Relaxed surfaces of Cs3K2Mg4F13 (I4/mmm)

Miller indices refer to the conventional cell with roughly a = 4.1 Å, c = 38.9 Å. A slab's termination, or an adsorbate's site, needn't be the most stable one. Unless it was free, the lattice is the bulk crystal's, which may come from another functional.

A (001) slab (3 Cs, 13 F, 2 K and 4 Mg atoms), relaxed in r2SCAN+rVV10:
22
Lattice="4.07 0 0 0 4.07 0 0 0 32.9271" pbc="T T F"
Cs 0 0 8.186
F 2.035 2.035 8.463
F 2.035 0 10.448
F 0 2.035 10.448
Mg 2.035 2.035 10.436
K 0 0 12.379
F 2.035 2.035 12.394
F 2.035 0 14.305
F 0 2.035 14.305
Mg 2.035 2.035 14.357
Cs 0 0 16.464
F 2.035 2.035 16.464
F 2.035 0 18.622
F 0 2.035 18.622
Mg 2.035 2.035 18.57
K 0 0 20.548
F 2.035 2.035 20.533
F 2.035 0 22.48
F 0 2.035 22.48
Mg 2.035 2.035 22.491
F 2.035 2.035 24.464
Cs 0 0 24.741

A (101) slab (18 Cs, 78 F, 12 K and 24 Mg atoms), relaxed in r2SCAN+rVV10:
132
Lattice="8.14 0 0 -2.035 19.5404 0 0 0 28.5236" pbc="T T F"
Cs 0 19.488 7.898
F 0.094 1.981 8.465
F 3.976 1.981 8.465
K 6.105 3.669 8.713
K 2.035 3.787 8.789
F 0.005 5.705 8.806
F 4.065 5.705 8.806
Cs 6.105 7.839 8.804
Cs 2.035 7.871 8.824
F 2.038 11.29 9.318
F 6.102 11.293 9.316
F 0 13.197 9.741
F 4.07 13.212 9.739
Mg 2.035 13.151 9.787
Mg 6.105 13.153 9.787
F 2.017 15.1 9.775
F 6.123 15.101 9.774
F 0 17.052 9.881
F 4.07 16.974 10.009
F 2.01 18.987 10.044
F 6.13 18.988 10.044
Mg 2.056 16.985 10.16
Mg 6.084 16.985 10.16
Mg -0.023 1.59 10.355
F 2.035 1.602 10.415
Mg 4.093 1.59 10.355
F 6.105 1.664 10.426
F 0.006 3.589 10.686
F 4.064 3.589 10.686
Mg -0.006 5.567 10.786
F 2.035 5.58 10.805
Mg 4.076 5.567 10.786
F 6.105 5.563 10.788
F -0.006 7.581 10.862
F 4.076 7.581 10.862
Cs -0.002 10.675 11.271
Cs 4.072 10.678 11.272
F 2.037 12.959 11.738
F 6.103 12.96 11.738
K 0 14.817 11.901
K 4.07 14.82 11.908
F 2.02 16.714 12.097
F 6.12 16.714 12.097
Cs 0 18.881 12.212
Cs 4.07 18.893 12.185
F 0.001 1.43 12.399
F 4.069 1.43 12.399
K 2.035 3.411 12.601
K 6.105 3.42 12.603
F -0.004 5.42 12.797
F 4.074 5.42 12.797
Cs 2.035 7.628 13.038
Cs 6.105 7.629 13.039
F 2.035 10.704 13.451
F 6.105 10.705 13.452
F 0 12.695 13.717
Mg 2.035 12.664 13.723
F 4.07 12.693 13.723
Mg 6.105 12.664 13.723
F 2.037 14.635 13.956
F 6.103 14.635 13.957
F 0 16.55 14.095
Mg 2.034 16.598 14.124
F 4.07 16.556 14.082
Mg 6.106 16.598 14.124
F 2.035 18.693 14.262
F 6.105 18.693 14.262
Mg -0.001 1.246 14.399
Mg 4.071 1.247 14.399
F 2.035 1.288 14.442
F 6.105 1.295 14.429
F 0.002 3.21 14.567
F 4.068 3.21 14.567
F 6.105 5.15 14.806
Mg 0 5.181 14.801
F 2.035 5.152 14.8
Mg 4.07 5.181 14.801
F 0 7.14 15.072
F 4.07 7.141 15.073
Cs 0 10.216 15.485
Cs 4.07 10.217 15.486
F 2.031 12.425 15.726
F 6.109 12.425 15.727
K 0 14.425 15.92
K 4.07 14.434 15.922
F 2.036 16.415 16.124
F 6.104 16.415 16.124
Cs 0 18.493 16.338
Cs 4.07 18.504 16.311
F -0.015 1.131 16.427
F 4.085 1.131 16.427
K 2.035 3.025 16.615
K 6.105 3.028 16.622
F 0.002 4.885 16.786
F 4.068 4.886 16.786
Cs 2.033 7.167 17.251
Cs 6.107 7.169 17.252
F 2.029 10.264 17.662
F 6.111 10.264 17.662
F 0 12.282 17.735
Mg 2.029 12.278 17.738
F 4.07 12.265 17.719
Mg 6.111 12.278 17.738
F 2.041 14.256 17.837
F 6.099 14.256 17.837
F 0 16.181 18.098
F 4.07 16.243 18.108
Mg 2.012 16.255 18.169
Mg 6.128 16.255 18.169
Mg 0.021 0.86 18.363
Mg 4.049 0.86 18.363
F 2.035 0.871 18.515
F 2.06 18.398 18.479
F 6.08 18.398 18.479
F 6.105 0.793 18.642
F -0.018 2.744 18.749
F 4.088 2.745 18.748
Mg 0 4.692 18.737
Mg 4.07 4.694 18.736
F 2.035 4.633 18.784
F 6.105 4.648 18.783
F 0.003 6.552 19.207
F 4.067 6.555 19.206
Cs 0 10.006 19.72
Cs 4.07 9.974 19.7
F 2.04 12.14 19.718
F 6.1 12.14 19.718
K 4.07 14.058 19.734
K 0 14.176 19.81
F 2.129 15.864 20.059
F 6.011 15.864 20.059
Cs 4.07 17.897 20.626

A (100) slab (18 Cs, 78 F, 12 K and 24 Mg atoms), relaxed in r2SCAN+rVV10 with the first 44 atoms held:
132
Lattice="4.07 0 0 0 38.8683 0 0 0 26.555" pbc="T T F"
F 0 0 12.26
Mg 0 2.106 12.26
F 2.035 2.158 12.26
F 0 4.068 12.26
Mg 0 6.024 12.26
F 2.035 6.014 12.26
F 0 8.005 12.26
Cs 0 11.161 12.26
F 2.035 13.42 12.26
K 0 15.35 12.26
F 2.035 17.276 12.26
Cs 0 19.434 12.26
F 2.035 21.593 12.26
K 0 23.519 12.26
F 2.035 25.448 12.26
Cs 0 27.708 12.26
F 0 30.864 12.26
Mg 0 32.844 12.26
F 2.035 32.854 12.26
F 0 34.8 12.26
F 2.035 36.71 12.26
Mg 0 36.762 12.26
Cs 2.035 0 14.295
F 0 2.158 14.295
K 2.035 4.085 14.295
F 0 6.014 14.295
Cs 2.035 8.274 14.295
F 2.035 11.429 14.295
F 0 13.42 14.295
Mg 2.035 13.41 14.295
F 2.035 15.366 14.295
F 0 17.276 14.295
Mg 2.035 17.328 14.295
F 2.035 19.434 14.295
Mg 2.035 21.54 14.295
F 0 21.593 14.295
F 2.035 23.502 14.295
F 0 25.448 14.295
Mg 2.035 25.459 14.295
F 2.035 27.439 14.295
Cs 2.035 30.595 14.295
F 0 32.854 14.295
K 2.035 34.784 14.295
F 0 36.71 14.295
Cs 0 19.434 7.929
Cs 0 11.291 8.032
Cs 0 27.577 8.032
F 0 0 8.068
F 2.035 2.053 8.142
F 0 3.979 8.139
F 0 7.846 8.057
F 0 31.023 8.057
F 0 34.89 8.139
F 2.035 36.815 8.142
F 2.035 5.896 8.24
F 2.035 13.454 8.237
F 2.035 25.414 8.237
F 2.035 32.972 8.24
Mg 0 2.03 8.275
Mg 0 5.931 8.301
F 2.035 17.247 8.26
F 2.035 21.621 8.26
Mg 0 32.938 8.301
Mg 0 36.838 8.275
K 0 15.382 8.388
K 0 23.487 8.388
Cs 2.035 8.24 10.069
F 2.035 11.398 10.106
F 2.035 19.434 10.13
F 2.035 27.47 10.106
Cs 2.035 30.628 10.069
Cs 2.035 0 10.193
F 0 2.134 10.249
K 2.035 4.048 10.197
F 0 13.396 10.235
Mg 2.035 13.394 10.232
F 0 17.327 10.219
Mg 2.035 17.358 10.225
F 0 21.541 10.219
Mg 2.035 21.51 10.225
F 0 25.473 10.235
Mg 2.035 25.475 10.232
K 2.035 34.821 10.197
F 0 36.734 10.249
F 0 5.961 10.261
F 2.035 15.366 10.277
F 2.035 23.502 10.277
F 0 32.907 10.261
Mg 0 2.076 16.33
F 2.035 2.107 16.336
F 0 4.068 16.278
Mg 0 6.041 16.323
F 2.035 6.039 16.32
F 2.035 13.473 16.294
F 2.035 17.3 16.306
F 2.035 21.568 16.306
F 2.035 25.395 16.294
Mg 0 32.828 16.323
F 2.035 32.83 16.32
F 0 34.801 16.278
Mg 0 36.792 16.33
F 2.035 36.761 16.336
F 0 0 16.425
F 0 8.036 16.449
K 0 15.387 16.358
Cs 0 19.434 16.362
K 0 23.482 16.358
F 0 30.832 16.449
Cs 0 11.194 16.486
Cs 0 27.674 16.486
K 2.035 4.053 18.167
K 2.035 34.816 18.167
F 0 2.187 18.295
F 0 5.98 18.318
F 0 13.538 18.315
Mg 2.035 13.503 18.254
Mg 2.035 17.404 18.28
Mg 2.035 21.464 18.28
F 0 25.33 18.315
Mg 2.035 25.365 18.254
F 0 32.888 18.318
F 0 36.681 18.295
F 2.035 15.455 18.416
F 0 17.381 18.413
F 0 21.487 18.413
F 2.035 23.413 18.416
Cs 2.035 8.143 18.523
F 2.035 11.588 18.498
F 2.035 19.434 18.487
F 2.035 27.28 18.498
Cs 2.035 30.725 18.523
Cs 2.035 0 18.626

A (211) slab (18 Cs, 78 F, 12 K and 24 Mg atoms), relaxed in r2SCAN+rVV10 with the first 48 atoms held:
132
Lattice="9.1008 0 0 2.7302 19.4554 0 0 0 27.188" pbc="T T F"
K 4.55 4.293 11.635
F 9.101 2.369 11.725
Cs 4.55 0.213 11.826
F 2.73 17.512 11.927
K 7.281 15.588 12.017
F 2.73 13.661 12.108
Cs 7.281 11.404 12.213
F 7.281 8.251 12.361
F 7.281 4.319 12.545
F 2.73 6.263 12.454
Mg 7.281 6.273 12.454
F 2.73 2.411 12.634
Mg 7.281 2.359 12.637
F 7.281 0.255 12.735
F 5.46 17.555 12.836
Mg 10.011 17.607 12.834
F 10.011 15.647 12.926
F 5.46 13.704 13.017
Mg 10.011 13.693 13.017
F 10.011 11.715 13.11
Cs 10.011 8.562 13.257
F 5.46 6.305 13.363
F 5.46 2.454 13.544
K 0.91 4.378 13.453
Cs 0.91 0.298 13.644
F 8.191 17.597 13.745
K 3.64 15.673 13.836
F 8.191 13.746 13.926
Cs 3.64 11.489 14.031
F 3.64 8.337 14.179
F 8.191 6.348 14.272
Mg 3.64 6.358 14.272
F 3.64 4.404 14.363
Mg 3.64 2.444 14.455
F 8.191 2.497 14.453
F 3.64 0.341 14.554
F 6.371 15.732 14.744
F 10.921 17.64 14.655
Mg 6.371 17.693 14.652
Mg 6.371 13.778 14.835
F 10.921 13.789 14.835
F 6.371 11.8 14.928
Cs 6.371 8.648 15.076
F 1.82 6.39 15.181
K 6.371 4.463 15.272
F 1.82 2.539 15.362
Cs 6.371 0.383 15.463
F 4.55 17.683 15.564
Cs 2.94 0.25 7.921
F 5.675 1.479 7.894
F 8.321 18.15 7.975
F 5.615 7.964 8.424
Cs 5.327 11.097 8.473
F 5.707 4.472 8.616
F 9.878 13.568 8.631
K 5.199 15.415 8.605
F 9.882 6.152 8.98
F 0.96 2.133 9.089
Mg 5.311 6.263 9.083
F 7.851 15.321 9.064
Mg 5.348 2.705 9.16
F 3.696 17.364 9.246
F 7.987 11.564 9.269
Cs 8.102 0.129 9.431
Cs 8.37 8.372 9.441
F 3.799 13.49 9.423
Mg 8.044 17.131 9.416
Mg 8.241 13.458 9.527
K 8.501 4.217 9.822
F 3.642 6.134 9.844
F 3.672 2.359 9.932
F 6.317 17.441 10.091
Cs 1.804 11.403 10.201
K 11.091 15.363 10.189
F 6.387 13.535 10.254
Mg 1.8 6.23 10.62
F 6.425 6.2 10.615
F 1.861 8.25 10.562
F 6.417 2.435 10.723
F 1.856 0.153 10.817
Mg 1.795 2.296 10.825
F 1.829 4.254 10.839
F 9.148 17.37 10.934
Mg 4.488 17.576 11.043
F 4.598 15.552 11.122
F 4.569 11.565 11.206
Mg 4.569 13.556 11.241
F 9.061 13.667 11.258
Cs 4.515 8.523 11.495
F 9.085 6.251 11.585
K 9.253 15.764 15.525
F 4.57 13.782 15.649
F 4.605 6.428 16.003
Cs 9.119 11.6 16.012
F 8.994 4.472 16.108
Mg 9.123 6.432 16.083
F 9.102 8.46 16.086
F 4.555 2.543 16.229
Mg 9.121 2.458 16.285
F 9.117 0.413 16.355
F 2.775 15.787 16.355
F 7.232 17.717 16.48
Mg 2.779 17.773 16.533
F 2.725 11.836 16.705
Mg 2.779 13.853 16.692
F 7.27 14.024 16.659
F 7.3 6.487 17.04
F 7.279 2.496 17.225
Cs 2.78 8.556 17.2
F 10.036 17.668 17.253
K 2.736 4.461 17.482
F 10.017 14.034 17.451
K 5.219 15.874 17.461
Mg 5.447 6.457 17.738
Mg 5.479 2.519 17.94
F 9.865 6.481 17.901
Cs 2.505 0.539 17.976
F 0.83 2.769 17.999
F 5.768 4.531 17.984
F 5.704 8.41 17.953
Cs 5.36 11.733 17.958
Mg 8.371 17.906 17.999
Mg 8.345 14.239 18.24
F 3.687 17.732 18.194
F 5.511 0.329 18.299
F 3.824 13.919 18.292
F 8.001 16.101 18.633
K 8.334 4.499 18.673
F 3.878 6.486 18.737
Cs 8.316 8.675 18.88
F 7.909 12.634 19.03
F 4.06 2.681 19.091

A (215) slab (18 Cs, 78 F, 12 K and 24 Mg atoms), relaxed in r2SCAN+rVV10 with the first 60 atoms held:
132
Lattice="9.1008 0 0 -4.5504 19.9598 0 0 0 29.3231" pbc="T T F"
F 0.91 0.388 12.279
Mg 5.46 0.439 12.267
F 2.73 16.387 12.272
F 1.82 6.866 12.632
Cs 4.55 11.168 12.559
Cs 8.191 2.697 12.673
F 0.91 18.489 12.715
Cs -1.82 14.186 12.787
Mg 1.82 4.955 13.079
F 6.371 5.006 13.067
F 0 8.968 13.074
F 3.64 0.596 13.165
F -3.64 16.594 13.158
Mg 0.91 16.584 13.161
K 4.55 7.089 13.514
F -1.82 11.114 13.507
F 1.82 2.905 13.559
F 0.91 14.656 13.612
K 3.64 18.68 13.604
Mg 1.82 0.854 14.039
F 0 5.214 13.953
Mg -1.82 9.185 13.958
F 2.73 9.175 13.961
F -0.91 16.801 14.044
F 6.371 0.803 14.051
Cs 0.91 11.583 14.331
Cs 4.55 3.112 14.445
F 7.281 7.281 14.404
F -2.73 18.904 14.487
Cs 3.64 14.601 14.559
F 2.73 5.421 14.839
F 5.46 9.383 14.847
F 0 1.011 14.938
Mg 7.281 5.37 14.851
Mg -2.73 16.999 14.933
F 1.82 17.009 14.93
F 7.281 3.32 15.332
K 0.91 7.504 15.286
F 3.64 11.529 15.279
F -2.73 15.071 15.384
K 0 19.095 15.377
F 5.46 5.629 15.726
F -0.91 9.59 15.733
Mg 3.64 9.6 15.73
F 2.73 1.218 15.824
Mg 7.281 1.269 15.812
F 4.55 17.216 15.816
Cs -2.73 11.998 16.104
Cs 0.91 3.527 16.218
F 3.64 7.695 16.176
Cs 0 15.016 16.332
F 2.73 19.318 16.259
F -0.91 5.836 16.612
Mg 3.64 5.785 16.624
F 1.82 9.798 16.619
F 5.46 1.426 16.71
F -1.82 17.424 16.703
Mg 2.73 17.414 16.705
K 6.371 7.919 17.059
F 0 11.943 17.051
F 0.435 8.951 7.703
K 6.126 5.883 8.416
F 1.587 3.956 8.682
Cs 2.893 10.053 8.709
Cs 6.237 1.684 8.833
F 4.48 7.737 8.808
F -0.278 5.889 8.87
Mg -0.143 7.758 8.94
F 3.556 19.553 8.967
F 4.702 4.157 9.578
F 7.224 8.07 9.57
Mg 0.046 4.067 9.701
F 3.542 15.941 9.758
F -0.073 2.023 9.988
K 2.829 6.046 9.974
F 5.424 10.219 9.974
K 1.828 17.877 10.094
F 7.294 4.249 10.302
F 0.921 8.175 10.438
Mg 5.397 8.336 10.449
F 0.09 19.901 10.544
Mg 8.922 0.048 10.594
Cs 2.794 2.195 10.586
Cs -0.997 10.695 10.672
Cs 1.925 13.946 10.815
F 5.528 6.409 10.945
F 4.861 18.121 10.985
Mg 5.471 4.467 11.34
F 0.886 4.633 11.339
F 3.619 8.518 11.338
F 0.043 16.175 11.42
Mg 4.428 16.254 11.415
F 7.252 0.158 11.498
F 1.782 10.659 11.541
F 5.485 2.44 11.703
F 4.699 14.356 11.696
K -0.959 6.667 11.921
K -1.685 18.293 11.944
F 3.612 4.716 12.137
Mg 1.84 8.776 12.207
F 6.399 8.758 12.175
F 3.705 3.637 17.12
K -3.67 19.511 17.141
F 2.744 15.472 17.2
F 1.87 5.956 17.344
F 4.546 10.174 17.337
Mg -0.059 9.948 17.401
Mg 3.572 1.71 17.474
F 8.227 1.698 17.511
F 0.913 17.761 17.604
F 0.027 7.993 18.033
Mg 0.235 6.109 18.148
F 4.633 6.2 18.208
Cs 2.808 12.069 18.154
F -0.75 19.859 18.173
F -1.62 10.176 18.354
Cs -3.477 15.419 18.393
Mg -0.957 17.906 18.365
F 3.712 17.865 18.353
F 1.915 2.015 18.484
Cs 6.226 4.074 18.512
F 0.065 4.375 18.941
K 6.584 0.121 19.047
F -0.711 16.153 19.038
Mg 0.086 2.14 19.208
F -2.674 18.138 19.246
F 0.216 0.25 19.628
Mg 4.594 18.318 20.069
F 7.61 2.317 20.172
Cs 1.881 16.114 20.32
F 4.681 16.521 20.691
F 2.88 18.601 20.871

A (211) slab (18 Cs, 78 F, 12 K and 24 Mg atoms), relaxed in r2SCAN+rVV10 with the first 48 atoms held:
132
Lattice="9.1008 0 0 2.7302 19.4554 0 0 0 27.1987" pbc="T T F"
Cs 4.55 8.477 11.63
F 9.101 6.22 11.736
K 4.55 4.293 11.826
F 9.101 2.369 11.916
Cs 4.55 0.213 12.017
F 2.73 17.512 12.118
K 7.281 15.588 12.208
F 2.73 13.661 12.299
Cs 7.281 11.404 12.404
F 2.73 6.263 12.645
Mg 7.281 6.273 12.645
F 7.281 8.251 12.552
F 7.281 4.319 12.736
F 2.73 2.411 12.826
Mg 7.281 2.359 12.828
F 7.281 0.255 12.926
F 5.46 17.555 13.027
Mg 10.011 17.607 13.025
F 10.011 15.647 13.117
F 5.46 13.704 13.208
Mg 10.011 13.693 13.208
F 10.011 11.715 13.301
Cs 10.011 8.562 13.449
K 0.91 4.378 13.644
F 5.46 6.305 13.554
F 5.46 2.454 13.735
Cs 0.91 0.298 13.836
F 8.191 17.597 13.937
K 3.64 15.673 14.027
F 8.191 13.746 14.117
Cs 3.64 11.489 14.223
F 3.64 8.337 14.37
F 8.191 6.348 14.463
Mg 3.64 6.358 14.463
Mg 3.64 2.444 14.646
F 8.191 2.497 14.644
F 3.64 4.404 14.554
F 3.64 0.341 14.745
F 10.921 17.64 14.846
Mg 6.371 17.693 14.843
F 6.371 15.732 14.935
Mg 6.371 13.778 15.026
F 10.921 13.789 15.026
F 6.371 11.8 15.119
Cs 6.371 8.648 15.267
F 1.82 6.39 15.372
K 6.371 4.463 15.463
F 1.82 2.539 15.553
Cs 2.492 0.043 8.175
F 7.024 2.288 8.287
K 2.476 4.204 8.438
F 5.726 7.631 8.434
F 9.667 17.369 8.436
Cs 5.319 11.275 8.663
F 9.793 13.579 8.736
F 5.209 4.197 8.873
K 5.288 15.444 8.853
F 0.84 5.985 9.128
F 5.249 0.13 9.158
F 1.067 2.26 9.249
Mg 5.499 2.166 9.32
Mg 5.309 6.043 9.259
F 7.856 15.507 9.421
F 3.778 17.388 9.442
F 7.955 11.631 9.473
Mg 8.197 17.478 9.539
Cs 8.336 8.329 9.59
F 3.778 13.539 9.598
Mg 8.211 13.576 9.722
Cs 8.199 0.1 9.824
F 3.577 6.143 9.942
F 3.658 2.272 9.966
K 8.306 4.047 9.997
K 10.951 15.544 10.095
F 6.345 17.545 10.172
Cs 1.764 11.49 10.364
F 6.354 13.559 10.42
F 1.828 8.214 10.71
F 6.423 6.095 10.781
Mg 1.769 6.24 10.861
F 1.836 0.183 11.021
F 6.354 2.369 11.038
F 1.89 4.233 10.969
Mg 1.816 2.249 11.061
F 9.089 17.478 11.245
F 4.626 15.57 11.326
Mg 4.52 17.555 11.254
F 4.555 11.573 11.372
Mg 4.531 13.587 11.432
F 9.057 13.652 11.446
Cs 6.445 0.375 15.599
K 9.252 15.768 15.698
F 4.596 17.731 15.7
F 4.574 13.797 15.848
F 9.085 4.482 16.2
F 4.574 6.369 16.207
Cs 9.11 11.588 16.25
Mg 9.069 6.416 16.304
F 9.032 8.453 16.273
F 9.145 0.408 16.546
F 4.509 2.459 16.484
Mg 9.163 2.542 16.517
F 2.781 15.812 16.546
Mg 2.798 17.788 16.698
F 7.239 17.808 16.691
F 2.727 11.855 16.903
Mg 2.774 13.862 16.882
F 7.283 14.066 16.855
F 7.215 6.336 17.198
F 7.347 2.515 17.275
Cs 2.773 8.573 17.407
K 2.489 4.659 17.506
F 10.057 17.765 17.479
K 5.233 15.857 17.629
F 10.009 14.073 17.654
Cs 2.499 0.524 18.028
Mg 5.665 2.468 17.995
Mg 5.403 6.347 17.959
F 9.935 6.573 18.016
F 5.688 8.304 18.148
F 0.975 2.725 18.177
Cs 5.376 11.754 18.195
Mg 8.382 18.009 18.191
F 5.429 4.318 18.3
F 3.745 17.758 18.341
Mg 8.342 14.336 18.444
F 3.814 13.947 18.483
F 5.491 0.517 18.552
F 8.015 16.215 18.823
F 3.833 6.433 18.953
Cs 8.253 8.25 19.274
F 7.803 12.845 19.35

A (213) slab (18 Cs, 78 F, 12 K and 24 Mg atoms), relaxed in r2SCAN+rVV10 with the first 56 atoms held:
132
Lattice="9.1008 0 0 -0.9101 19.625 0 0 0 28.6965" pbc="T T F"
F 3.64 1.013 12.095
F 1.82 7.095 12.16
Cs 0 12.318 12.345
K 6.371 5.184 12.428
F 7.281 18.5 12.395
Mg 2.73 18.553 12.388
F 1.82 3.277 12.696
F 2.73 16.609 12.661
F 0 9.193 12.784
Mg 2.73 14.672 12.933
F 7.281 14.682 12.932
Cs 6.371 1.139 12.996
Mg 0 7.232 13.06
F 4.55 7.221 13.061
F 2.73 12.711 13.209
F 0 5.295 13.332
F 0.91 18.627 13.297
Mg 0 3.351 13.605
F 4.55 3.404 13.597
Cs 2.73 9.586 13.648
K 5.46 16.72 13.565
F 0.91 14.809 13.833
F 0 1.266 13.898
F 7.281 7.348 13.962
Cs 5.46 12.571 14.147
K 2.73 5.438 14.231
F 3.64 18.754 14.198
Mg 8.191 18.806 14.191
F 7.281 3.53 14.499
F 8.191 16.863 14.464
F 5.46 9.446 14.586
F 3.64 14.936 14.734
Mg 8.191 14.925 14.736
Cs 2.73 1.393 14.799
F 0.91 7.475 14.863
Mg 5.46 7.485 14.862
F 8.191 12.964 15.011
F 5.46 5.548 15.134
F 6.371 18.88 15.099
Mg 5.46 3.605 15.407
F 0.91 3.657 15.4
K 1.82 16.973 15.367
Cs 8.191 9.839 15.45
F 6.371 15.062 15.636
F 5.46 1.519 15.7
F 3.64 7.601 15.765
Cs 1.82 12.825 15.95
K 8.191 5.691 16.033
F 0 19.007 16
Mg 4.55 19.059 15.993
F 3.64 3.783 16.301
F 4.55 17.116 16.266
F 1.82 9.699 16.389
F 0 15.189 16.537
Mg 4.55 15.178 16.538
Cs 8.191 1.646 16.601
F 6.35 2.506 8.373
F -0.203 6.326 8.665
K 4.455 4.737 9.024
Cs 4.351 0.72 9.071
F 7.286 8.571 9.145
Cs 1.031 8.69 9.417
F 2.849 6.591 9.555
Mg 7.329 6.742 9.628
F 7.054 4.792 9.807
F 7.298 0.372 10.046
Mg 7.028 2.926 10.043
F 2.79 2.906 10.068
K 3.389 16.217 10.154
F 8.094 14.496 10.307
F 5.498 6.824 10.398
Cs 3.559 11.954 10.476
K 1.024 5.041 10.584
F 6.204 16.468 10.551
F 1.868 18.224 10.626
Mg 6.222 18.327 10.865
Cs 0.983 0.868 10.99
F 5.372 2.888 10.959
F 3.58 9.031 10.971
F 6.18 12.58 11.181
F 1.985 14.397 11.154
Mg 6.472 14.481 11.21
F 8.202 6.927 11.343
Mg 3.666 7.047 11.251
F 4.438 18.381 11.392
F 8.226 3.032 11.598
F 3.707 5.048 11.6
Cs 6.39 9.385 11.668
K 0.14 16.329 11.79
Mg 3.605 3.111 11.867
F 4.61 14.681 11.897
Mg 1.902 7.705 16.704
F 6.343 7.724 16.697
F 4.62 13.155 16.84
F 2.725 19.161 16.803
F 1.916 5.738 16.995
Mg 1.736 3.773 17.124
F 6.426 3.985 17.074
K 7.405 17.315 17.163
F 2.75 15.201 17.314
Cs 4.574 10.08 17.373
F 0.081 7.898 17.5
F 1.893 1.903 17.566
F 5.472 19.279 17.722
K 4.509 5.805 17.884
F 0.953 17.357 17.887
Mg 0.939 19.355 17.873
Cs 7.339 13.101 17.978
F 0.014 4.045 18.105
Mg 7.474 7.775 18.231
F 5.501 15.454 18.312
F 2.828 8.122 18.383
Mg 1.032 15.455 18.364
F 1.012 13.316 18.597
F 8.166 19.483 18.614
Mg 7.224 3.977 18.849
F 7.347 6.041 18.802
F 7.246 9.537 18.773
F 8.305 15.496 19.11
Cs 0.999 10.24 19.224
K 3.551 17.793 19.175
F 7.344 2.088 19.313
Mg 7.299 0.048 19.413
F 1.819 19.546 19.509
F 5.579 4.34 19.713
Mg 6.634 15.861 19.844
F 6.466 17.692 19.804
Cs 3.629 13.597 19.909
F 2.095 15.719 19.927
Cs 4.053 2.064 20.445
F 5.872 0.071 20.611
F 6.153 14.397 20.833
